Relaxed structures: P63/mmc Hf3Al3C5(0001) on I4/mmm TiAl3(001)

14 cells of Hf3Al3C5(0001) on 9 of TiAl3(001), with [10-10] along [100]; the film is strained by +3.5% and −4.8% in the plane and +0.6% along its normal. The learned potential PET-MAD placed the film on the substrate, for up to three pairs of terminations. DFT then relaxed up to 6 Å on each side of the interface, with the rest of the substrate held and the rest of the film rigid, and the same atoms of each slab alone.

The interface (123 Al, 70 C, 42 Hf and 27 Ti atoms), relaxed in r2SCAN+rVV10:
262
Lattice="-11.4469 0 0 -3.8156 -11.4469 0 0 0 38.4" pbc="T T F"
Al -13.357 -11.445 6.907
Al -9.541 -11.445 6.907
Al -5.726 -11.445 6.907
Al -11.447 -9.539 6.907
Al -7.631 -9.539 6.907
Al -3.816 -9.539 6.907
Al -13.357 -7.629 6.907
Al -9.541 -7.629 6.907
Al -5.726 -7.629 6.907
Al -11.447 -5.723 6.907
Al -7.631 -5.723 6.907
Al -3.816 -5.723 6.907
Al -9.541 -3.814 6.907
Al -5.726 -3.814 6.907
Al -1.91 -3.814 6.907
Al -11.447 -1.907 6.907
Al -7.631 -1.907 6.907
Al -3.816 -1.907 6.907
Ti -11.446 -7.633 8.947
Ti -7.63 -7.633 8.947
Ti -3.815 -7.633 8.947
Ti -11.446 -3.817 8.947
Ti -7.63 -3.817 8.947
Ti -3.815 -3.817 8.947
Ti -11.446 -0.001 8.947
Ti -7.63 -0.001 8.947
Ti -3.815 -0.001 8.947
Al -13.355 -9.539 9.006
Al -9.54 -9.539 9.006
Al -5.724 -9.539 9.006
Al -9.54 -5.724 9.006
Al -5.724 -5.724 9.006
Al -1.908 -5.724 9.006
Al -9.54 -1.908 9.006
Al -5.724 -1.908 9.006
Al -1.908 -1.908 9.006
Al -11.447 -9.54 11.093
Al -7.631 -9.54 11.093
Al -3.816 -9.54 11.093
Al -13.355 -7.631 11.092
Al -9.54 -7.631 11.092
Al -5.724 -7.631 11.092
Al -11.447 -5.724 11.093
Al -7.632 -5.724 11.093
Al -3.816 -5.724 11.093
Al -9.54 -3.815 11.092
Al -5.724 -3.815 11.092
Al -1.908 -3.815 11.092
Al -11.447 -1.909 11.093
Al -7.631 -1.909 11.093
Al -3.816 -1.909 11.093
Al -9.54 0 11.092
Al -5.724 0 11.092
Al -1.908 0 11.092
Al -11.45 -3.833 13.119
Al -3.849 -11.406 13.172
Ti -13.359 -9.532 13.202
Al -11.417 -7.663 13.157
Al -7.621 -7.646 13.247
Al -3.843 -7.61 13.204
Ti -9.511 -5.743 13.207
Ti -1.912 -5.73 13.171
Al -7.625 -3.804 13.224
Al -3.822 -3.812 13.237
Ti -9.554 -1.895 13.22
Ti -1.917 -1.899 13.197
Al -7.62 -0.015 13.216
Ti -9.514 -9.579 13.259
Ti -5.738 -9.515 13.254
Ti -5.744 -5.712 13.307
Ti -5.717 -1.912 13.305
Al -3.802 -0.005 13.267
Al -11.562 -1.931 15.094
Al -13.426 -11.376 15.213
Al -13.32 -7.594 15.186
Al -11.444 -5.752 15.152
Al -9.592 -3.835 15.212
Al -11.367 -9.598 15.308
Al -3.885 -9.429 15.322
Al -9.512 -7.767 15.314
Al -1.854 -3.825 15.253
Al -5.664 -11.374 15.403
Al -7.58 -5.683 15.382
Al -3.812 -5.684 15.358
Al -7.645 -1.917 15.387
Al -3.7 -1.908 15.416
Al -7.625 -9.592 15.492
Al -5.759 -7.559 15.503
Al -5.68 -3.767 15.503
Al -5.681 -0.109 15.463
Al -9.595 -5.83 16.945
Al -9.882 -1.834 16.894
Al -13.326 -9.411 16.987
Al -13.193 -5.727 17.108
Ti -11.422 -7.747 17.462
Ti -11.315 -3.999 17.479
Al -1.411 -1.842 17.548
Al -5.793 -9.285 17.626
Ti -3.622 -7.363 17.591
Ti -3.382 -3.714 17.585
Ti -3.493 -0.22 17.603
Al -9.567 -9.929 17.688
Ti -7.931 -7.706 17.74
Ti -8.216 -3.702 17.708
Ti -8.059 -0.206 17.657
Ti -3.697 -10.938 17.786
Al -5.91 -5.487 17.795
Al -5.795 -2.054 17.808
Al -12.878 -6.867 19.548
Al -9.784 -5.298 19.541
Al -9.573 -1.962 19.49
Al -13.085 -10.06 19.569
Al -4.076 -5.391 19.642
C -11.704 -5.298 19.725
Al -1.244 -3.672 19.652
C -11.5 -2.129 19.693
Al -3.835 -2.016 19.653
C -8.414 -0.366 19.717
C -9.274 -10.215 19.825
Al -7.38 -10.129 19.836
Al -4.377 -8.705 19.778
C -6.291 -8.58 19.792
C -11.956 -8.511 19.787
Al -10.061 -8.469 19.767
C -3.324 -7.124 19.806
C -8.898 -6.963 19.845
C -3.121 -3.763 19.835
C -8.663 -3.674 19.752
C -3.544 -10.419 19.857
C -5.963 -5.327 19.893
C -5.726 -2.05 19.902
C -2.821 -0.42 19.86
Al -6.51 -0.34 20.004
Al -6.763 -3.624 20.087
Al -0.926 -0.456 20.1
Al -7.036 -6.859 20.161
Al -3.5 -10.253 21.845
Al -12.003 -8.554 21.775
Al -3.269 -6.995 21.805
Al -9.043 -6.938 21.837
Al -11.721 -5.325 21.758
Al -8.803 -3.693 21.795
Al -3.042 -3.718 21.817
Al -11.435 -2.168 21.801
Al -8.526 -0.411 21.777
Al -9.267 -10.18 21.851
Al -6.251 -8.651 21.862
Al -5.896 -5.312 21.891
Al -5.667 -2.037 21.881
Al -2.846 -0.459 21.853
C -7.075 -6.928 22.508
C -6.835 -3.653 22.498
C -6.57 -0.368 22.496
C -0.857 -0.443 22.453
C -13.076 -10.198 22.596
C -7.383 -10.209 22.616
C -10.101 -8.554 22.605
C -4.371 -8.61 22.599
C -12.82 -6.931 22.601
C -9.836 -5.293 22.608
C -12.565 -3.697 22.595
C -9.561 -2.032 22.582
C -4.069 -5.334 22.657
C -3.831 -2.064 22.677
Hf -11.21 -10.263 24.089
Hf -5.474 -10.28 24.108
Hf -13.917 -8.637 24.102
Hf -8.207 -8.636 24.12
Hf -10.936 -6.996 24.099
Hf -5.182 -7.002 24.117
Hf -7.931 -5.366 24.096
Hf -2.198 -5.37 24.089
Hf -10.663 -3.744 24.116
Hf -4.905 -3.721 24.131
Hf -7.668 -2.1 24.09
Hf -1.939 -2.114 24.097
Hf -10.378 -0.474 24.111
Hf -4.653 -0.452 24.135
C -9.294 -10.239 25.341
C -3.57 -10.239 25.341
C -12.019 -8.604 25.341
C -6.296 -8.604 25.341
C -9.021 -6.969 25.341
C -3.298 -6.969 25.341
C -11.747 -5.333 25.341
C -6.023 -5.333 25.341
C -8.749 -3.698 25.341
C -3.025 -3.698 25.341
C -11.474 -2.063 25.341
C -5.751 -2.063 25.341
C -8.476 -0.427 25.341
C -2.753 -0.427 25.341
Hf -13.112 -10.23 26.708
Hf -7.388 -10.23 26.708
Hf -10.114 -8.595 26.708
Hf -4.391 -8.595 26.708
Hf -12.839 -6.96 26.708
Hf -7.116 -6.96 26.708
Hf -9.841 -5.324 26.708
Hf -4.118 -5.324 26.708
Hf -12.567 -3.689 26.708
Hf -6.843 -3.689 26.708
Hf -9.569 -2.054 26.708
Hf -3.845 -2.054 26.708
Hf -6.571 -0.418 26.708
Hf -0.847 -0.418 26.708
C -11.209 -10.223 28.079
C -5.486 -10.223 28.079
C -13.934 -8.587 28.079
C -8.211 -8.587 28.079
C -10.936 -6.952 28.079
C -5.213 -6.952 28.079
C -7.938 -5.317 28.079
C -2.215 -5.317 28.079
C -10.664 -3.681 28.079
C -4.94 -3.681 28.079
C -7.666 -2.046 28.079
C -1.942 -2.046 28.079
C -10.391 -0.411 28.079
C -4.668 -0.411 28.079
Hf -9.303 -10.184 29.29
Hf -3.58 -10.184 29.29
Hf -12.029 -8.549 29.29
Hf -6.305 -8.549 29.29
Hf -9.031 -6.913 29.29
Hf -3.307 -6.913 29.29
Hf -11.756 -5.278 29.29
Hf -6.033 -5.278 29.29
Hf -8.758 -3.643 29.29
Hf -3.035 -3.643 29.29
Hf -11.483 -2.008 29.29
Hf -5.76 -2.008 29.29
Hf -8.486 -0.372 29.29
Hf -2.762 -0.372 29.29
C -13.122 -10.252 30.939
C -7.398 -10.252 30.939
C -10.124 -8.617 30.939
C -4.4 -8.617 30.939
C -12.849 -6.981 30.939
C -7.126 -6.981 30.939
C -9.851 -5.346 30.939
C -4.128 -5.346 30.939
C -12.576 -3.711 30.939
C -6.853 -3.711 30.939
C -9.579 -2.075 30.939
C -3.855 -2.075 30.939
C -6.58 -0.44 30.939
C -0.857 -0.44 30.939
Al -11.216 -10.209 31.52
Al -5.493 -10.209 31.52
Al -13.942 -8.574 31.52
Al -8.219 -8.574 31.52
Al -10.944 -6.939 31.52
Al -5.221 -6.939 31.52
Al -7.946 -5.303 31.52
Al -2.223 -5.303 31.52
Al -10.671 -3.668 31.52
Al -4.948 -3.668 31.52
Al -7.673 -2.033 31.52
Al -1.95 -2.033 31.52
Al -10.399 -0.398 31.52
Al -4.675 -0.398 31.52

The strained slab of P63/mmc Hf3Al3C5(0001) alone (42 Al, 70 C and 42 Hf atoms), relaxed in r2SCAN+rVV10:
154
Lattice="-11.4469 0 0 -3.8156 -11.4469 0 0 0 25.6" pbc="T T F"
Al -13.085 -10.195 6.82
Al -7.361 -10.195 6.82
Al -10.087 -8.56 6.82
Al -4.363 -8.56 6.82
Al -12.812 -6.925 6.82
Al -7.089 -6.924 6.82
Al -9.814 -5.289 6.82
Al -4.091 -5.289 6.82
Al -12.54 -3.654 6.82
Al -6.816 -3.654 6.82
Al -9.542 -2.018 6.82
Al -3.818 -2.019 6.82
Al -6.544 -0.383 6.82
Al -0.82 -0.383 6.82
C -9.265 -10.273 7.04
C -3.542 -10.272 7.04
C -11.991 -8.637 7.04
C -6.267 -8.637 7.04
C -8.993 -7.002 7.04
C -3.269 -7.001 7.04
C -11.718 -5.367 7.04
C -5.995 -5.366 7.04
C -8.72 -3.731 7.04
C -2.997 -3.731 7.04
C -11.446 -2.096 7.04
C -5.723 -2.096 7.04
C -8.448 -0.461 7.04
C -2.724 -0.461 7.04
Al -9.268 -10.234 9.008
Al -3.544 -10.234 9.008
Al -11.993 -8.599 9.008
Al -6.27 -8.599 9.008
Al -8.995 -6.964 9.008
Al -3.272 -6.964 9.008
Al -11.721 -5.328 9.008
Al -5.997 -5.328 9.008
Al -8.723 -3.693 9.008
Al -2.999 -3.693 9.008
Al -11.448 -2.058 9.008
Al -5.725 -2.058 9.008
Al -8.45 -0.422 9.008
Al -2.727 -0.422 9.008
C -13.092 -10.232 9.901
C -7.368 -10.232 9.901
C -10.094 -8.597 9.901
C -4.37 -8.597 9.901
C -12.819 -6.961 9.901
C -7.096 -6.961 9.901
C -9.821 -5.326 9.901
C -4.098 -5.326 9.901
C -12.547 -3.691 9.901
C -6.823 -3.691 9.901
C -9.548 -2.055 9.901
C -3.825 -2.055 9.901
C -6.551 -0.42 9.901
C -0.827 -0.42 9.901
Hf -11.188 -10.26 11.312
Hf -5.464 -10.26 11.312
Hf -13.913 -8.625 11.312
Hf -8.19 -8.625 11.312
Hf -10.915 -6.989 11.312
Hf -5.192 -6.989 11.312
Hf -7.917 -5.354 11.312
Hf -2.194 -5.354 11.312
Hf -10.643 -3.719 11.312
Hf -4.919 -3.719 11.312
Hf -7.645 -2.084 11.312
Hf -1.921 -2.084 11.312
Hf -10.37 -0.448 11.312
Hf -4.647 -0.448 11.312
C -9.284 -10.233 12.605
C -3.561 -10.233 12.605
C -12.01 -8.598 12.605
C -6.286 -8.598 12.605
C -9.012 -6.963 12.605
C -3.288 -6.963 12.605
C -11.737 -5.327 12.605
C -6.014 -5.327 12.605
C -8.74 -3.692 12.605
C -3.016 -3.692 12.605
C -11.465 -2.057 12.605
C -5.742 -2.057 12.605
C -8.467 -0.422 12.605
C -2.743 -0.422 12.605
Hf -13.103 -10.224 13.971
Hf -7.379 -10.224 13.971
Hf -10.105 -8.589 13.971
Hf -4.381 -8.589 13.971
Hf -12.83 -6.954 13.971
Hf -7.107 -6.954 13.971
Hf -9.832 -5.318 13.971
Hf -4.109 -5.318 13.971
Hf -12.558 -3.683 13.971
Hf -6.834 -3.683 13.971
Hf -9.56 -2.048 13.971
Hf -3.836 -2.048 13.971
Hf -6.562 -0.412 13.971
Hf -0.838 -0.412 13.971
C -11.2 -10.217 15.343
C -5.476 -10.217 15.343
C -13.925 -8.581 15.343
C -8.202 -8.581 15.343
C -10.927 -6.946 15.343
C -5.204 -6.946 15.343
C -7.929 -5.311 15.343
C -2.206 -5.311 15.343
C -10.655 -3.675 15.343
C -4.931 -3.675 15.343
C -7.657 -2.04 15.343
C -1.933 -2.04 15.343
C -10.382 -0.405 15.343
C -4.659 -0.405 15.343
Hf -9.294 -10.178 16.553
Hf -3.57 -10.178 16.553
Hf -12.019 -8.543 16.553
Hf -6.296 -8.543 16.553
Hf -9.021 -6.908 16.553
Hf -3.298 -6.908 16.553
Hf -11.747 -5.272 16.553
Hf -6.023 -5.272 16.553
Hf -8.749 -3.637 16.553
Hf -3.025 -3.637 16.553
Hf -11.474 -2.002 16.553
Hf -5.751 -2.002 16.553
Hf -8.476 -0.366 16.553
Hf -2.753 -0.366 16.553
C -13.112 -10.246 18.202
C -7.389 -10.246 18.202
C -10.114 -8.611 18.202
C -4.391 -8.611 18.202
C -12.84 -6.975 18.202
C -7.116 -6.975 18.202
C -9.842 -5.34 18.202
C -4.118 -5.34 18.202
C -12.567 -3.705 18.202
C -6.844 -3.705 18.202
C -9.569 -2.07 18.202
C -3.846 -2.07 18.202
C -6.571 -0.434 18.202
C -0.848 -0.434 18.202
Al -11.207 -10.203 18.784
Al -5.484 -10.203 18.784
Al -13.933 -8.568 18.784
Al -8.209 -8.568 18.784
Al -10.935 -6.933 18.784
Al -5.211 -6.933 18.784
Al -7.937 -5.298 18.784
Al -2.213 -5.298 18.784
Al -10.662 -3.662 18.784
Al -4.939 -3.662 18.784
Al -7.664 -2.027 18.784
Al -1.941 -2.027 18.784
Al -10.39 -0.392 18.784
Al -4.666 -0.392 18.784
